Relaxed structures from a DFT study of these cases:
- Hf vacancy in Al3Hf (I4/mmm)
- Al vacancy in Al3Hf (I4/mmm)
- interstitial Hf in Al3Hf (I4/mmm)
- interstitial Al in Al3Hf (I4/mmm)
- Al on Hf's site in Al3Hf (I4/mmm)
- Hf on Al's site in Al3Hf (I4/mmm)

They can include metastable forms and reference structures, such as a clean host or a free molecule. Learned potentials proposed many of the starting structures, and made any amorphous part.

A periodic cell (Al191Hf64), relaxed in r2SCAN:
255
Lattice="0 0 17.7043 0 15.692 8.8522 -15.692 0 8.8522" pbc="T T T"
Al 0 1.965 2.211
Al -7.845 0 4.428
Al -3.922 -0.001 4.421
Hf -5.884 1.962 4.426
Hf -1.96 1.958 4.423
Al -3.921 3.922 4.425
Al 0 3.922 4.425
Hf -1.962 5.884 4.427
Al 0 7.843 4.424
Al -9.807 0.001 6.636
Al -5.882 -0.001 6.638
Al -7.844 1.962 6.637
Al -3.921 1.959 6.639
Al 0 1.959 6.64
Al -5.884 3.923 6.639
Al -1.96 3.92 6.64
Al -3.923 5.883 6.641
Al 0 5.881 6.64
Al -1.962 7.846 6.642
Al 0 9.81 6.648
Al -9.807 1.963 8.849
Hf 0 11.783 8.817
Hf -11.762 0.002 8.851
Hf -7.846 0 8.851
Hf 0 -0.001 8.859
Al -13.731 1.958 8.857
Al -5.883 1.96 8.853
Al -1.96 1.961 8.857
Hf -11.768 3.926 8.854
Hf -7.846 3.921 8.852
Hf -3.924 3.922 8.852
Hf 0 3.921 8.854
Al -9.806 5.886 8.854
Al -5.886 5.883 8.854
Al -1.962 5.883 8.851
Hf -7.846 7.848 8.852
Hf -3.924 7.843 8.854
Hf 0 7.845 8.853
Al -1.961 9.811 8.857
Al -1.956 11.771 11.05
Al -1.956 15.69 11.05
Al -9.806 0.001 11.066
Al -5.887 0 11.065
Al -11.771 1.961 11.064
Al -7.847 1.962 11.065
Al -3.923 1.96 11.067
Al 0 1.961 11.073
Al -13.731 3.925 11.065
Al -9.808 3.923 11.065
Al -5.885 3.923 11.065
Al -1.962 3.924 11.065
Al -11.769 5.886 11.065
Al -7.846 5.885 11.065
Al -3.923 5.883 11.065
Al 0 5.884 11.066
Al -9.807 7.846 11.065
Al -5.884 7.846 11.065
Al -1.961 7.844 11.065
Al -7.845 9.807 11.065
Al -3.921 9.808 11.064
Al 0 9.804 11.064
Al -5.886 11.768 11.066
Al -3.923 13.731 11.057
Al 0 13.731 11.055
Al -11.77 -0.001 13.273
Al -7.847 0 13.28
Al -3.92 -0.001 13.274
Hf -13.732 1.958 13.276
Hf -9.808 1.962 13.278
Hf -5.888 1.962 13.277
Hf -1.963 1.969 13.279
Al -11.771 3.922 13.278
Al -7.847 3.924 13.277
Al -3.925 3.924 13.281
Al 0 3.926 13.276
Hf -13.73 5.884 13.279
Hf -9.809 5.885 13.279
Hf -5.883 5.884 13.279
Hf -1.962 5.885 13.279
Al -11.767 7.846 13.281
Al -7.845 7.845 13.277
Al -3.921 7.847 13.278
Al 0 7.847 13.277
Hf -13.729 9.8 13.279
Hf -9.804 9.807 13.277
Hf -5.884 9.807 13.278
Hf -1.96 9.811 13.276
Al -7.845 11.769 13.28
Al -3.922 11.77 13.273
Al 0 11.771 13.274
Hf -9.806 13.731 13.277
Hf -5.883 13.731 13.277
Hf -1.96 13.731 13.271
Al 0 15.69 13.274
Al 0 0.012 13.372
Al -9.81 -0.001 15.49
Al -5.885 0.001 15.488
Al -1.986 0.025 15.491
Al -11.771 1.959 15.491
Al -7.848 1.962 15.49
Al -3.925 1.963 15.491
Al 0 1.959 15.5
Al -13.732 3.92 15.492
Al -9.808 3.923 15.491
Al -5.886 3.924 15.491
Al -1.962 3.923 15.495
Al -11.769 5.883 15.493
Al -7.846 5.885 15.491
Al -3.923 5.886 15.493
Al 0 5.888 15.493
Al -13.73 7.846 15.495
Al -9.806 7.845 15.491
Al -5.884 7.846 15.491
Al -1.96 7.849 15.492
Al -11.767 9.806 15.491
Al -7.844 9.807 15.49
Al -3.921 9.81 15.491
Al 0 9.81 15.493
Al -13.706 11.744 15.491
Al -9.807 11.768 15.488
Al -5.882 11.77 15.49
Al -1.959 11.772 15.491
Al -11.772 13.731 15.482
Al -7.843 13.731 15.49
Al -3.921 13.731 15.49
Al 0 13.731 15.491
Al -1.959 15.689 15.491
Al -13.719 13.731 17.611
Hf -7.846 0 17.703
Hf -3.93 0.002 17.703
Al -13.732 1.961 17.709
Al -9.809 1.96 17.705
Al -5.885 1.963 17.701
Al -1.961 1.958 17.709
Hf -11.768 3.922 17.705
Hf -7.846 3.921 17.704
Hf -3.924 3.926 17.706
Hf 0 3.924 17.705
Al -13.73 5.883 17.703
Al -9.806 5.883 17.706
Al -5.886 5.886 17.706
Al -1.962 5.886 17.703
Hf -11.768 7.843 17.706
Hf -7.846 7.848 17.704
Hf -3.924 7.847 17.705
Hf 0 7.848 17.706
Al -13.731 9.811 17.709
Al -9.807 9.806 17.701
Al -5.883 9.809 17.705
Al -1.96 9.808 17.709
Hf -11.762 11.767 17.703
Hf -7.846 11.769 17.703
Hf -3.92 11.771 17.707
Hf 0 11.77 17.711
Al -9.804 13.731 17.707
Al -5.883 13.731 17.706
Al -1.959 13.731 17.708
Hf -3.92 15.69 17.707
Al -9.805 0 19.918
Al -5.886 0.001 19.918
Al -11.769 1.96 19.919
Al -7.845 1.962 19.918
Al -3.921 1.961 19.916
Al -13.73 3.924 19.917
Al -9.807 3.923 19.918
Al -5.884 3.923 19.917
Al -1.961 3.925 19.917
Al -11.769 5.883 19.917
Al -7.846 5.885 19.917
Al -3.923 5.886 19.917
Al 0 5.885 19.918
Al -13.731 7.844 19.917
Al -9.808 7.846 19.917
Al -5.885 7.846 19.918
Al -1.962 7.845 19.917
Al -11.771 9.808 19.916
Al -7.847 9.807 19.918
Al -3.923 9.809 19.919
Al 0 9.808 19.925
Al -13.736 11.771 19.902
Al -9.806 11.768 19.918
Al -5.887 11.769 19.918
Al -1.959 11.775 19.933
Al -11.769 13.731 19.909
Al -7.846 13.731 19.917
Al -3.926 13.731 19.919
Al 0 13.731 19.927
Al -13.736 15.69 19.902
Al -1.959 15.686 19.933
Al -11.772 -0.001 22.126
Hf -13.729 1.969 22.131
Hf -9.804 1.962 22.129
Al -11.767 3.924 22.134
Al -7.845 3.924 22.129
Hf -13.73 5.885 22.132
Hf -9.809 5.884 22.131
Hf -5.883 5.885 22.131
Al -11.771 7.847 22.13
Al -7.847 7.845 22.129
Al -3.925 7.846 22.134
Hf -13.732 9.811 22.128
Hf -9.808 9.807 22.13
Hf -5.888 9.807 22.129
Hf -1.963 9.8 22.131
Al -11.77 11.77 22.125
Al -7.847 11.769 22.132
Al -3.92 11.77 22.126
Hf -13.732 13.731 22.123
Hf -9.809 13.731 22.129
Hf -5.886 13.731 22.129
Al 0 11.757 22.224
Hf -1.947 13.731 22.165
Al -13.706 0.025 24.343
Al -11.767 1.963 24.343
Al -13.73 3.923 24.347
Al -9.806 3.924 24.343
Al -11.769 5.886 24.345
Al -7.846 5.884 24.343
Al -13.732 7.849 24.344
Al -9.808 7.846 24.343
Al -5.886 7.845 24.343
Al -11.771 9.81 24.343
Al -7.848 9.807 24.342
Al -3.925 9.806 24.343
Al -1.986 11.744 24.343
Al -13.733 11.772 24.343
Al -9.81 11.77 24.343
Al -5.885 11.768 24.34
Al -11.771 13.731 24.342
Al -7.849 13.731 24.342
Al -3.92 13.731 24.335
Al -13.733 15.689 24.343
Al -1.973 13.731 26.463
Hf 0 15.678 26.522
Al -13.73 5.886 26.555
Hf -11.768 7.847 26.557
Al -13.732 9.808 26.561
Al -9.809 9.809 26.557
Al -5.885 9.806 26.553
Hf -11.772 11.771 26.559
Hf -7.846 11.769 26.555
Hf -3.93 11.767 26.556
Al -13.733 13.731 26.561
Al -9.809 13.731 26.558
Al -5.888 13.731 26.559
Hf -11.772 15.69 26.559
Al -13.73 7.845 28.769
Al -11.769 9.809 28.771
Al -13.733 11.775 28.785
Al -9.805 11.769 28.77
Al -11.766 13.731 28.771
Al -7.846 13.731 28.769
Al -13.733 15.686 28.785
Al -11.772 11.77 30.978
Hf -13.745 13.731 31.017

A periodic cell (Al191Hf65), relaxed in r2SCAN:
256
Lattice="0 0 17.7043 0 15.692 8.8522 -15.692 0 8.8522" pbc="T T T"
Al -1.962 0.039 2.189
Al -7.846 -0.001 4.427
Al -3.926 0.003 4.417
Hf -1.962 1.958 4.416
Al -3.922 3.923 4.427
Al -0.001 3.923 4.427
Hf -1.962 5.885 4.426
Al -0.001 7.846 4.425
Al -9.805 0.001 6.638
Al -5.882 -0.001 6.636
Al -7.845 1.961 6.639
Al -3.922 1.959 6.636
Al -0.001 1.959 6.636
Al -5.884 3.922 6.639
Al -1.962 3.922 6.637
Al -3.924 5.882 6.638
Al 0.001 5.882 6.638
Al -1.962 7.834 6.636
Hf -11.767 0.002 8.852
Hf -7.845 -0.001 8.852
Hf -15.608 0.084 8.852
Al -13.693 1.999 8.852
Al -9.803 1.964 8.852
Al -5.882 1.959 8.852
Al -1.962 1.96 8.852
Hf -11.755 3.937 8.852
Hf -7.845 3.922 8.852
Hf -3.922 3.922 8.852
Hf -0.001 3.922 8.852
Al -9.808 5.885 8.852
Al -5.887 5.88 8.852
Al -1.962 5.882 8.852
Hf -7.86 7.832 8.852
Hf -3.925 7.844 8.852
Al -5.922 9.77 8.852
Al -1.962 9.801 8.852
Hf -4.007 11.685 8.852
Hf -1.961 13.731 8.852
Al -1.962 11.73 11.041
Al -3.962 13.731 11.041
Al -13.706 0.012 11.072
Al -9.805 0.001 11.066
Al -5.882 -0.001 11.069
Al -15.68 1.986 11.072
Al -11.758 1.972 11.068
Al -7.845 1.961 11.065
Al -3.922 1.959 11.069
Al -0.001 1.959 11.069
Al -13.72 3.934 11.068
Al -9.805 3.925 11.067
Al -5.884 3.922 11.065
Al -1.962 3.922 11.067
Al -11.767 5.887 11.067
Al -7.848 5.882 11.067
Al -3.924 5.882 11.066
Al 0.001 5.882 11.066
Al -9.81 7.844 11.067
Al -5.895 7.835 11.068
Al -1.962 7.834 11.068
Al -7.857 9.797 11.068
Al -3.935 9.783 11.072
Al -5.909 11.757 11.072
Hf -1.961 13.731 13.233
Al -15.689 0.003 13.269
Al -11.769 -0.001 13.279
Al -7.846 -0.001 13.277
Al -3.926 0.003 13.288
Hf -13.726 1.966 13.28
Hf -9.808 1.962 13.278
Hf -5.889 1.966 13.276
Hf -1.962 1.958 13.288
Al -11.767 3.925 13.283
Al -7.848 3.925 13.273
Al -3.922 3.923 13.277
Al -0.001 3.923 13.277
Hf -13.73 5.885 13.278
Hf -9.808 5.885 13.278
Hf -5.885 5.885 13.278
Hf -1.962 5.885 13.278
Al -11.767 7.844 13.273
Al -7.848 7.844 13.283
Al -3.922 7.846 13.279
Al -0.001 7.846 13.279
Hf -13.726 9.803 13.276
Hf -9.808 9.807 13.278
Hf -5.889 9.803 13.28
Hf -1.962 9.811 13.268
Al -11.769 11.77 13.277
Al -7.846 11.77 13.279
Al -3.926 11.766 13.269
Hf -9.808 13.731 13.278
Hf -5.881 13.731 13.268
Al -13.733 -0.001 15.488
Al -9.81 0.001 15.49
Al -5.909 0.012 15.484
Al -1.962 0.039 15.515
Al -11.77 1.961 15.491
Al -7.857 1.972 15.489
Al -3.935 1.986 15.484
Al -13.731 3.922 15.491
Al -9.81 3.925 15.489
Al -5.895 3.934 15.489
Al -1.962 3.935 15.488
Al -11.767 5.882 15.489
Al -7.848 5.887 15.489
Al -3.924 5.887 15.49
Al 0.001 5.887 15.49
Al -13.72 7.835 15.489
Al -9.805 7.844 15.489
Al -5.884 7.847 15.491
Al -1.962 7.847 15.489
Al -15.68 9.783 15.484
Al -11.758 9.797 15.489
Al -7.845 9.808 15.491
Al -3.922 9.81 15.488
Al -0.001 9.81 15.488
Al -13.706 11.757 15.484
Al -9.805 11.768 15.49
Al -5.882 11.77 15.488
Al -1.962 11.772 15.48
Al -11.757 13.731 15.488
Al -7.845 13.731 15.489
Al -3.92 13.731 15.48
Al -0.003 13.731 15.48
Al -1.961 15.689 15.48
Hf -11.77 -0.001 17.704
Hf -7.848 0.002 17.704
Hf -4.007 0.084 17.704
Al -13.733 1.959 17.704
Al -9.812 1.964 17.704
Al -5.922 1.999 17.704
Al -1.961 1.968 17.704
Hf -11.77 3.922 17.704
Hf -7.86 3.937 17.704
Hf -3.925 3.925 17.704
Al -13.728 5.88 17.704
Al -9.808 5.885 17.704
Al -5.887 5.889 17.704
Al -1.961 5.887 17.704
Hf -15.69 7.844 17.704
Hf -11.755 7.832 17.704
Hf -7.845 7.847 17.704
Hf -3.922 7.847 17.704
Hf -0.001 7.847 17.704
Al -13.693 9.77 17.704
Al -9.803 9.805 17.704
Al -5.882 9.81 17.704
Al -1.961 9.809 17.704
Hf -15.608 11.685 17.704
Hf -11.767 11.767 17.704
Hf -7.845 11.77 17.704
Hf -3.92 11.772 17.704
Hf -0.003 11.772 17.704
Al -13.724 13.731 17.704
Al -9.805 13.731 17.704
Al -5.883 13.731 17.704
Al -1.961 13.731 17.704
Hf -3.92 15.689 17.704
Hf -0.003 15.689 17.704
Al -13.733 -0.001 19.921
Al -9.81 0.001 19.919
Al -5.909 0.012 19.924
Al -11.77 1.961 19.917
Al -7.857 1.972 19.92
Al -3.935 1.986 19.924
Al -13.731 3.922 19.917
Al -9.81 3.925 19.919
Al -5.895 3.934 19.92
Al -1.961 3.935 19.921
Al -11.767 5.882 19.919
Al -7.848 5.887 19.919
Al -3.924 5.887 19.919
Al 0.001 5.887 19.919
Al -13.72 7.835 19.92
Al -9.805 7.844 19.919
Al -5.884 7.847 19.917
Al -1.961 7.847 19.919
Al -15.68 9.783 19.924
Al -11.758 9.797 19.92
Al -7.845 9.808 19.917
Al -3.922 9.81 19.921
Al -0.001 9.81 19.921
Al -13.706 11.757 19.924
Al -9.805 11.768 19.919
Al -5.882 11.77 19.921
Al -1.961 11.772 19.929
Al -15.653 13.731 19.894
Al -11.757 13.731 19.921
Al -7.845 13.731 19.919
Al -3.92 13.731 19.929
Al -0.003 13.731 19.929
Al -1.961 15.689 19.929
Al -15.689 0.003 22.14
Al -11.769 -0.001 22.129
Hf -13.726 1.966 22.129
Hf -9.808 1.962 22.13
Hf -5.889 1.966 22.132
Al -11.767 3.925 22.125
Al -7.848 3.925 22.136
Hf -13.73 5.885 22.13
Hf -9.808 5.885 22.13
Hf -5.885 5.885 22.13
Al -11.767 7.844 22.136
Al -7.848 7.844 22.125
Al -3.922 7.846 22.129
Hf -13.726 9.803 22.132
Hf -9.808 9.807 22.13
Hf -5.889 9.803 22.129
Hf -1.961 9.811 22.14
Al -15.689 11.766 22.121
Al -11.769 11.77 22.131
Al -7.846 11.77 22.129
Al -3.926 11.766 22.14
Hf -13.734 13.731 22.121
Hf -9.808 13.731 22.13
Hf -5.881 13.731 22.14
Hf -1.961 13.731 22.176
Al -13.706 0.012 24.337
Al -15.68 1.986 24.337
Al -11.758 1.972 24.341
Al -13.72 3.934 24.341
Al -9.805 3.925 24.342
Al -11.767 5.887 24.342
Al -7.848 5.882 24.342
Al -13.731 7.847 24.344
Al -9.81 7.844 24.342
Al -5.895 7.835 24.341
Al -11.77 9.808 24.344
Al -7.857 9.797 24.341
Al -3.935 9.783 24.337
Al -13.733 11.77 24.34
Al -9.81 11.768 24.342
Al -5.909 11.757 24.337
Al -11.77 13.731 24.341
Al -7.858 13.731 24.34
Al -1.961 11.73 24.367
Al -3.962 13.731 24.367
Hf -15.69 3.925 26.556
Al -13.728 5.889 26.556
Hf -11.77 7.847 26.556
Al -13.733 9.81 26.556
Al -9.812 9.805 26.556
Hf -11.77 11.77 26.556
Hf -7.848 11.767 26.556
Al -13.732 13.731 26.556
Al -9.81 13.731 26.556
Al -5.891 13.731 26.556
Al -13.731 7.847 28.769
Al -11.77 9.808 28.769
Al -13.733 11.77 28.773
Al -9.81 11.768 28.771
Al -11.77 13.731 28.771
Al -7.858 13.731 28.773
Al -15.689 11.766 30.992
Hf -13.734 13.731 30.992
Al -15.653 13.731 33.219

A periodic cell (Al191Hf65), relaxed in r2SCAN:
256
Lattice="0 0 17.7043 0 15.692 8.8522 -15.692 0 8.8522" pbc="T T T"
Hf 0 0.024 0.02
Al 0 1.963 2.212
Al -7.849 0.002 4.428
Al -3.929 -0.001 4.434
Hf -5.885 1.963 4.427
Hf -1.962 1.958 4.422
Al -3.923 3.922 4.427
Al 0 3.922 4.428
Al -9.802 0.003 6.64
Al -5.887 0.002 6.641
Al -1.963 0.001 6.639
Al -7.845 1.963 6.64
Al -3.925 1.963 6.639
Al 0 1.965 6.635
Al -5.885 3.923 6.639
Al -1.964 3.925 6.637
Al -3.925 5.883 6.638
Al 0 5.887 6.635
Al -1.965 7.841 6.638
Al 0 9.82 6.622
Hf 0 0.007 8.84
Al -13.709 1.973 8.849
Al -1.96 1.967 8.845
Hf 0 3.93 8.846
Al -1.963 5.887 8.85
Hf 0 7.854 8.846
Al -1.983 9.796 8.849
Hf -11.75 0.004 8.863
Hf -7.845 0.001 8.855
Hf -3.92 0.001 8.856
Al -9.801 1.966 8.858
Al -5.884 1.961 8.851
Hf -11.76 3.929 8.851
Hf -7.845 3.924 8.853
Hf -3.924 3.923 8.851
Al -9.805 5.886 8.853
Al -5.887 5.883 8.853
Hf -7.847 7.845 8.853
Hf -3.932 7.84 8.851
Al -5.891 9.803 8.858
Hf 0 11.745 8.872
Hf -3.942 11.765 8.863
Al -1.965 13.731 8.902
Al -9.801 0.003 11.073
Al -5.886 0.003 11.068
Al -1.952 0.014 11.061
Al -11.764 1.965 11.065
Al -7.844 1.965 11.067
Al -3.926 1.966 11.065
Al 0 1.981 11.05
Al -13.727 3.925 11.063
Al -9.805 3.926 11.067
Al -5.887 3.926 11.063
Al -1.965 3.93 11.057
Al -11.766 5.882 11.063
Al -7.846 5.885 11.065
Al -3.926 5.887 11.063
Al 0 5.889 11.062
Al -9.805 7.843 11.063
Al -5.887 7.843 11.067
Al -1.965 7.844 11.063
Al -7.849 9.804 11.067
Al -3.928 9.804 11.065
Al 0 9.806 11.064
Al -5.891 11.766 11.073
Al -1.975 11.779 11.07
Al -3.942 13.731 11.08
Al 0 13.731 11.099
Al -1.975 15.682 11.07
Al 0 0.004 13.228
Al -11.763 -0.001 13.286
Al -7.843 0.002 13.281
Al -3.934 0.022 13.282
Hf -13.73 1.958 13.274
Hf -9.807 1.963 13.279
Hf -5.891 1.97 13.28
Hf -1.966 1.981 13.267
Al -11.769 3.922 13.279
Al -7.848 3.926 13.277
Al -3.928 3.93 13.273
Al 0 3.932 13.265
Hf -13.729 5.883 13.275
Hf -9.806 5.884 13.278
Hf -5.886 5.885 13.278
Hf -1.963 5.886 13.275
Al -11.764 7.839 13.273
Al -7.844 7.843 13.277
Al -3.923 7.847 13.279
Al 0 7.847 13.28
Hf -13.726 9.788 13.267
Hf -9.801 9.799 13.28
Hf -5.885 9.806 13.279
Hf -1.962 9.811 13.274
Al -11.758 11.747 13.282
Al -7.849 11.767 13.281
Al -3.929 11.77 13.286
Al 0 11.773 13.284
Hf -9.816 13.731 13.285
Hf -5.891 13.731 13.285
Hf -1.968 13.731 13.291
Al 0 15.688 13.284
Al -13.729 0.001 15.491
Al -9.805 0.002 15.493
Al -5.89 0.003 15.492
Al -2.015 0.054 15.491
Al 0 1.949 15.475
Al -11.767 1.963 15.491
Al -7.847 1.963 15.492
Al -3.938 1.976 15.491
Al -13.729 3.925 15.49
Al -9.807 3.923 15.491
Al -5.893 3.931 15.491
Al -1.965 3.928 15.491
Al -11.767 5.883 15.49
Al -7.846 5.885 15.491
Al -3.925 5.886 15.49
Al 0 5.882 15.487
Al -13.727 7.841 15.491
Al -9.799 7.838 15.491
Al -5.885 7.846 15.491
Al -1.964 7.844 15.49
Al -11.754 9.793 15.491
Al -7.845 9.806 15.492
Al -3.925 9.806 15.491
Al 0 9.804 15.488
Al -13.677 11.715 15.491
Al -9.802 11.766 15.492
Al -5.887 11.767 15.493
Al -1.963 11.768 15.491
Al -11.781 13.731 15.508
Al -7.848 13.731 15.495
Al -3.927 13.731 15.495
Al 0 13.731 15.491
Hf -11.772 0.001 17.709
Hf -7.847 0.001 17.707
Hf -3.942 0.004 17.715
Al -13.732 1.967 17.697
Al -9.808 1.961 17.703
Al -5.891 1.966 17.71
Al -1.983 1.973 17.701
Hf -11.768 3.923 17.703
Hf -7.847 3.924 17.705
Hf -3.932 3.929 17.703
Hf 0 3.915 17.698
Al -13.729 5.887 17.702
Al -9.805 5.883 17.705
Al -5.887 5.886 17.705
Al -1.963 5.882 17.702
Hf -11.76 7.84 17.703
Hf -7.845 7.845 17.705
Hf -3.924 7.846 17.703
Hf 0 7.839 17.698
Al -13.709 9.796 17.701
Al -9.801 9.803 17.71
Al -5.884 9.808 17.703
Al -1.96 9.802 17.697
Hf -11.75 11.765 17.715
Hf -7.845 11.768 17.707
Hf -3.92 11.768 17.709
Hf 0 11.762 17.692
Al -9.799 13.731 17.717
Al -5.883 13.731 17.703
Al -1.958 13.731 17.699
Al -13.727 13.731 17.754
Al -13.74 0.014 19.913
Al -9.806 0.003 19.92
Al -5.891 0.003 19.925
Al -11.766 1.966 19.918
Al -7.849 1.965 19.919
Al -3.928 1.965 19.917
Al -13.727 3.93 19.91
Al -9.805 3.926 19.916
Al -5.887 3.926 19.919
Al -1.965 3.925 19.915
Al -11.766 5.887 19.915
Al -7.846 5.885 19.917
Al -3.926 5.882 19.915
Al 0 5.88 19.914
Al -13.727 7.844 19.915
Al -9.805 7.843 19.919
Al -5.887 7.843 19.916
Al -1.965 7.839 19.91
Al -11.764 9.804 19.917
Al -7.843 9.804 19.919
Al -3.926 9.803 19.918
Al 0 9.788 19.902
Al -13.717 11.779 19.922
Al -9.801 11.766 19.925
Al -5.886 11.766 19.92
Al -1.952 11.755 19.913
Al -11.75 13.731 19.932
Al -7.842 13.731 19.921
Al -3.924 13.731 19.918
Al 0 13.731 19.883
Al -13.717 15.682 19.922
Al -11.758 0.022 22.134
Hf -13.726 1.981 22.119
Hf -9.801 1.97 22.132
Al -11.764 3.93 22.125
Al -7.844 3.926 22.129
Hf -13.729 5.886 22.128
Hf -9.806 5.885 22.13
Hf -5.886 5.884 22.13
Hf -1.963 5.883 22.128
Al -11.769 7.847 22.131
Al -7.848 7.843 22.129
Al -3.928 7.839 22.125
Al 0 7.837 22.117
Hf -13.73 9.811 22.126
Hf -9.807 9.806 22.131
Hf -5.891 9.799 22.132
Hf -1.966 9.788 22.119
Al -3.934 11.747 22.134
Al -11.763 11.77 22.138
Al -7.843 11.767 22.133
Al 0 11.765 22.08
Hf -13.724 13.731 22.143
Hf -9.801 13.731 22.137
Hf -5.876 13.731 22.137
Hf -1.985 13.731 22.11
Al -13.677 0.054 24.343
Al -11.754 1.976 24.343
Al -13.727 3.928 24.343
Al -9.799 3.931 24.343
Al -11.767 5.886 24.342
Al -7.846 5.884 24.343
Al -13.729 7.844 24.342
Al -9.807 7.846 24.343
Al -5.893 7.838 24.343
Al -11.767 9.806 24.343
Al -7.847 9.806 24.344
Al -3.938 9.793 24.343
Al -2.015 11.715 24.343
Al -13.729 11.768 24.343
Al -9.805 11.767 24.345
Al -5.89 11.766 24.344
Al -11.765 13.731 24.347
Al -7.844 13.731 24.347
Hf 0 13.731 24.343
Al -3.911 13.731 24.36
Al -13.732 9.802 26.549
Al -13.729 5.882 26.554
Hf -11.768 7.846 26.555
Al -9.808 9.808 26.556
Hf -11.772 11.768 26.561
Hf -7.847 11.768 26.559
Al -13.734 13.731 26.551
Al -9.809 13.731 26.555
Al -5.893 13.731 26.57
Al -13.727 7.839 28.762
Al -11.766 9.803 28.77
Al -13.74 11.755 28.765
Al -9.806 11.766 28.772
Al -11.768 13.731 28.77
Al -7.85 13.731 28.773
Hf -13.707 13.731 30.963
